Relaxed structures: Pnma MoO3(100) on I-42d CuGaSe2(110)

6 cells of MoO3(100) on 2 of CuGaSe2(110), with [001] along [1-10]; the film is strained by +1.4% and −0.2% in the plane and −0.2% along its normal. The learned potential PET-MAD placed the film on the substrate, for up to three pairs of terminations. DFT then relaxed up to 6 Å on each side of the interface, with the rest of the substrate held and the rest of the film rigid, and the same atoms of each slab alone.

The interface (24 Cu, 24 Ga, 36 Mo, 108 O and 48 Se atoms), relaxed in r2SCAN+rVV10:
240
Lattice="4.6083 6.4309 0 -8.9742 6.4309 0 0 0 57.6" pbc="T T F"
Se -3.401 2.473 7
Se -5.584 8.904 7
Se -7.938 5.701 7.342
Se -1.146 5.7 7.342
Cu -1.494 3.41 7.946
Ga -5.898 6.819 7.921
Ga 0.893 6.819 7.921
Cu -3.676 9.841 7.946
Cu -6.474 9.459 9.142
Cu 0.317 9.459 9.142
Ga -2.25 6.434 9.34
Ga 4.541 6.435 9.34
Se 0.098 2.423 9.355
Se -4.485 5.522 9.351
Se 2.306 5.522 9.351
Se -2.085 8.853 9.355
Ga -1.067 3.226 11.31
Se -7.863 5.647 11.33
Se -1.071 5.647 11.33
Cu -5.586 6.423 11.296
Cu 1.205 6.423 11.296
Se -5.537 8.832 11.286
Se 1.254 8.832 11.286
Ga -3.25 9.657 11.31
Cu 0 0 13.289
Se 0.021 2.399 13.304
Ga -4.487 3.215 13.289
Ga 2.304 3.215 13.289
Se -4.448 5.639 13.274
Se 2.343 5.639 13.274
Cu -2.183 6.431 13.289
Se -2.161 8.83 13.304
Se -3.356 2.424 15.282
Cu -1.091 3.215 15.267
Se -1.07 5.615 15.252
Ga -5.579 6.431 15.267
Ga 1.213 6.431 15.267
Se -5.539 8.855 15.282
Cu -3.274 9.646 15.267
Se -3.253 12.045 15.252
Ga 0 0 17.245
Se 0.039 2.424 17.229
Cu -4.487 3.215 17.245
Cu 2.304 3.215 17.245
Ga -2.183 6.431 17.245
Se -2.144 8.855 17.229
Se -4.466 5.615 17.26
Se 2.326 5.615 17.26
Ga -1.091 3.215 19.223
Se -7.843 5.639 19.238
Se -1.052 5.639 19.238
Cu -5.579 6.431 19.223
Cu 1.213 6.431 19.223
Se -5.557 8.83 19.207
Se 1.234 8.83 19.207
Ga -3.274 9.646 19.223
Cu 0 0 21.201
Se 0.021 2.399 21.216
Ga -4.487 3.215 21.201
Ga 2.304 3.215 21.201
Se -4.448 5.639 21.185
Se 2.343 5.639 21.185
Cu -2.183 6.431 21.201
Se -2.161 8.83 21.216
Se -3.356 2.424 23.194
Cu -1.091 3.215 23.178
Se -1.07 5.615 23.163
Ga -5.579 6.431 23.178
Ga 1.213 6.431 23.178
Se -5.539 8.855 23.194
Cu -3.274 9.646 23.178
Se -3.253 12.045 23.163
Se 0.118 2.392 25.081
Cu -4.56 3.271 25.101
Se 2.389 5.545 25.113
Ga -2.229 6.48 25.123
Se -4.517 5.659 25.207
Ga -8.913 6.402 25.211
Se -2.205 8.896 25.169
Cu -6.568 9.567 25.274
Se 1.253 8.794 26.947
Ga -1.114 3.209 26.99
Se -0.994 5.629 26.989
Cu 1.274 6.399 27.002
Se -7.819 5.64 27.265
Cu -5.504 6.356 27.342
Se -5.545 8.811 27.318
Ga -3.226 9.608 27.302
Ga -4.386 3.259 28.94
Ga 1.996 3.59 28.905
Cu 4.317 6.594 28.919
Cu -2.034 6.337 28.997
Se -0.176 2.578 29.053
Se 2.067 5.906 29.13
Se -1.959 8.725 29.142
Se -4.244 5.571 29.156
O 1.04 8.977 30.619
O -1.186 5.752 30.678
O 2.217 3.261 30.835
O -6.621 4.808 30.846
O -4.322 8 30.847
O -0.054 0.079 30.854
Mo -3.328 2.617 32.358
Mo -1.001 5.843 32.383
Mo -0.279 0.466 32.506
Mo 2.025 3.662 32.516
O -2.296 4.015 32.487
Mo -6.318 4.787 32.49
O 0.02 7.258 32.523
Mo -4.005 7.988 32.489
O 0.698 1.915 32.64
O 2.999 5.106 32.61
O -5.258 6.189 32.677
O -2.947 9.391 32.666
O 2.607 7.753 32.825
O 0.343 4.527 32.871
O -2.646 6.666 32.946
O -0.337 9.887 32.936
O -5.635 8.833 33.129
O -3.332 12.041 33.133
O 1.794 3.446 34.738
O -1.168 5.562 34.712
O 4.08 6.653 34.743
O 1.145 8.796 34.689
O -4.163 7.697 34.81
O -1.862 10.905 34.812
O -0.881 2.848 35.094
O -3.836 4.965 35.105
O 1.408 6.076 35.096
O -6.882 7.128 35.136
O -1.524 8.177 35.103
O -4.573 10.338 35.137
Mo 0.125 4.257 35.304
Mo -2.843 6.382 35.304
Mo 2.426 7.477 35.304
Mo -5.853 8.514 35.309
Mo -0.538 9.6 35.303
Mo -3.554 11.731 35.308
O 0.249 4.403 36.963
O -2.743 6.547 36.963
O 2.553 7.618 36.963
O -5.734 8.69 36.963
O -0.438 9.762 36.963
O -3.43 11.905 36.963
O 0.586 1.727 37.575
O -2.405 3.871 37.575
O 2.891 4.943 37.575
O -5.396 6.015 37.575
O -0.101 7.086 37.575
O -3.092 9.23 37.575
Mo 0.482 1.566 39.239
Mo -2.509 3.709 39.239
Mo 2.786 4.781 39.239
Mo -5.501 5.853 39.239
Mo -0.205 6.925 39.239
Mo -3.197 9.069 39.239
O 1.8 3.362 39.444
O -1.192 5.505 39.444
O 4.104 6.577 39.444
O -4.183 7.649 39.444
O 1.112 8.721 39.444
O -1.879 10.864 39.444
O -0.819 2.897 39.771
O -3.81 5.041 39.771
O 1.485 6.113 39.771
O -6.802 7.185 39.771
O -1.506 8.257 39.771
O -4.498 10.4 39.771
O 0.68 1.831 41.573
O -2.311 3.975 41.573
O 2.984 5.046 41.573
O -5.303 6.118 41.573
O -0.007 7.19 41.573
O -2.998 9.334 41.573
O 0.369 4.578 41.903
O -2.623 6.722 41.903
O 2.673 7.793 41.903
O -5.614 8.865 41.903
O -0.319 9.937 41.903
O -3.31 12.081 41.903
Mo -0.624 3.162 42.105
Mo -3.616 5.306 42.105
Mo 1.68 6.378 42.105
Mo -6.607 7.45 42.105
Mo -1.312 8.521 42.105
Mo -4.303 10.665 42.105
O -0.731 3.006 43.769
O -3.722 5.15 43.769
O 1.573 6.221 43.769
O -6.713 7.293 43.769
O -1.418 8.365 43.769
O -4.409 10.509 43.769
O -0.391 0.331 44.353
O -3.383 2.474 44.353
O 1.913 3.546 44.353
O -6.374 4.618 44.353
O -1.079 5.69 44.353
O -4.07 7.833 44.353
Mo -0.285 0.478 46.017
Mo -3.276 2.622 46.017
Mo 2.019 3.693 46.017
Mo -6.268 4.765 46.017
Mo -0.972 5.837 46.017
Mo -3.963 7.981 46.017
O 0.721 1.879 46.227
O -2.271 4.023 46.227
O 3.025 5.095 46.227
O -5.262 6.166 46.227
O 0.033 7.238 46.227
O -2.958 9.382 46.227
O 0.338 4.505 46.545
O -2.653 6.649 46.545
O 2.642 7.72 46.545
O -5.644 8.792 46.545
O -0.349 9.864 46.545
O -3.34 12.008 46.545
O 1.834 3.437 48.358
O -1.157 5.581 48.358
O 4.138 6.653 48.358
O -4.149 7.724 48.358
O 1.147 8.796 48.358
O -1.844 10.94 48.358
O -0.855 2.84 48.705
O -3.846 4.983 48.705
O 1.449 6.055 48.705
O -6.838 7.127 48.705
O -1.542 8.199 48.705
O -4.533 10.342 48.705
Mo 0.149 4.249 48.901
Mo -2.843 6.392 48.901
Mo 2.453 7.464 48.901
Mo -5.834 8.536 48.901
Mo -0.539 9.608 48.901
Mo -3.53 11.751 48.901
O 0.264 4.408 50.555
O -2.727 6.551 50.555
O 2.568 7.623 50.555
O -5.718 8.695 50.555
O -0.423 9.767 50.555
O -3.414 11.91 50.555

The strained slab of Pnma MoO3(100) alone (36 Mo and 108 O atoms), relaxed in r2SCAN+rVV10:
144
Lattice="4.6083 6.4309 0 -8.9742 6.4309 0 0 0 33.6" pbc="T T F"
O -0.392 0.341 6.969
O -3.384 2.485 6.969
O 1.911 3.556 6.969
O -6.375 4.628 6.969
O -1.08 5.7 6.969
O -4.072 7.843 6.969
Mo -0.281 0.497 8.624
Mo -3.272 2.641 8.624
Mo 2.023 3.713 8.623
Mo -6.263 4.785 8.624
Mo -0.968 5.856 8.623
Mo -3.959 8 8.623
O 0.727 1.904 8.824
O -2.264 4.047 8.825
O 3.032 5.119 8.825
O -5.256 6.191 8.824
O 0.039 7.264 8.824
O -2.951 9.407 8.825
O 0.34 4.524 9.159
O -2.65 6.668 9.159
O 2.645 7.74 9.159
O -5.642 8.812 9.159
O -0.347 9.883 9.159
O -3.338 12.027 9.159
O 1.826 3.434 10.964
O -1.166 5.578 10.964
O 4.13 6.65 10.964
O -4.157 7.721 10.963
O 1.139 8.793 10.964
O -1.853 10.937 10.964
O -0.864 2.841 11.291
O -3.855 4.985 11.291
O 1.44 6.056 11.292
O -6.847 7.128 11.291
O -1.551 8.2 11.291
O -4.542 10.344 11.292
Mo 0.142 4.243 11.494
Mo -2.85 6.387 11.494
Mo 2.446 7.459 11.494
Mo -5.841 8.53 11.494
Mo -0.545 9.603 11.494
Mo -3.537 11.746 11.494
O 0.254 4.399 13.154
O -2.737 6.543 13.154
O 2.558 7.614 13.154
O -5.729 8.686 13.154
O -0.433 9.758 13.154
O -3.424 11.902 13.154
O 0.592 1.724 13.765
O -2.4 3.867 13.765
O 2.896 4.939 13.765
O -5.391 6.011 13.765
O -0.095 7.082 13.765
O -3.087 9.226 13.765
Mo 0.487 1.562 15.43
Mo -2.504 3.706 15.43
Mo 2.792 4.777 15.43
Mo -5.495 5.849 15.43
Mo -0.2 6.921 15.43
Mo -3.191 9.065 15.43
O 1.805 3.358 15.634
O -1.186 5.502 15.634
O 4.109 6.573 15.634
O -4.178 7.645 15.634
O 1.118 8.717 15.634
O -1.874 10.861 15.634
O -0.814 2.893 15.961
O -3.805 5.037 15.961
O 1.491 6.109 15.961
O -6.796 7.181 15.961
O -1.501 8.253 15.961
O -4.492 10.396 15.961
O 0.685 1.827 17.764
O -2.306 3.971 17.764
O 2.99 5.043 17.764
O -5.297 6.114 17.764
O -0.002 7.186 17.764
O -2.993 9.33 17.764
O 0.374 4.574 18.094
O -2.617 6.718 18.094
O 2.678 7.79 18.094
O -5.609 8.861 18.094
O -0.313 9.933 18.094
O -3.305 12.077 18.094
Mo -0.619 3.159 18.295
Mo -3.61 5.302 18.295
Mo 1.685 6.374 18.295
Mo -6.602 7.446 18.295
Mo -1.306 8.518 18.295
Mo -4.298 10.661 18.295
O -0.725 3.002 19.96
O -3.717 5.146 19.96
O 1.579 6.218 19.96
O -6.708 7.289 19.96
O -1.413 8.361 19.96
O -4.404 10.505 19.96
O -0.386 0.327 20.544
O -3.377 2.47 20.544
O 1.918 3.542 20.544
O -6.369 4.614 20.544
O -1.073 5.686 20.544
O -4.065 7.83 20.544
Mo -0.279 0.474 22.207
Mo -3.271 2.618 22.207
Mo 2.025 3.689 22.207
Mo -6.262 4.761 22.207
Mo -0.967 5.833 22.207
Mo -3.958 7.977 22.207
O 0.726 1.875 22.418
O -2.265 4.019 22.418
O 3.03 5.091 22.418
O -5.257 6.162 22.418
O 0.039 7.234 22.418
O -2.953 9.378 22.418
O 0.344 4.501 22.735
O -2.648 6.645 22.735
O 2.648 7.716 22.735
O -5.639 8.788 22.735
O -0.343 9.86 22.735
O -3.335 12.004 22.735
O 1.839 3.433 24.549
O -1.152 5.577 24.549
O 4.144 6.649 24.549
O -4.143 7.721 24.549
O 1.152 8.792 24.549
O -1.839 10.936 24.549
O -0.849 2.836 24.895
O -3.841 4.979 24.895
O 1.455 6.051 24.895
O -6.832 7.123 24.895
O -1.537 8.195 24.895
O -4.528 10.338 24.895
Mo 0.154 4.245 25.092
Mo -2.837 6.388 25.092
Mo 2.458 7.46 25.092
Mo -5.829 8.532 25.092
Mo -0.533 9.604 25.092
Mo -3.525 11.747 25.092
O 0.27 4.404 26.746
O -2.722 6.547 26.746
O 2.574 7.619 26.746
O -5.713 8.691 26.746
O -0.417 9.763 26.746
O -3.409 11.907 26.746
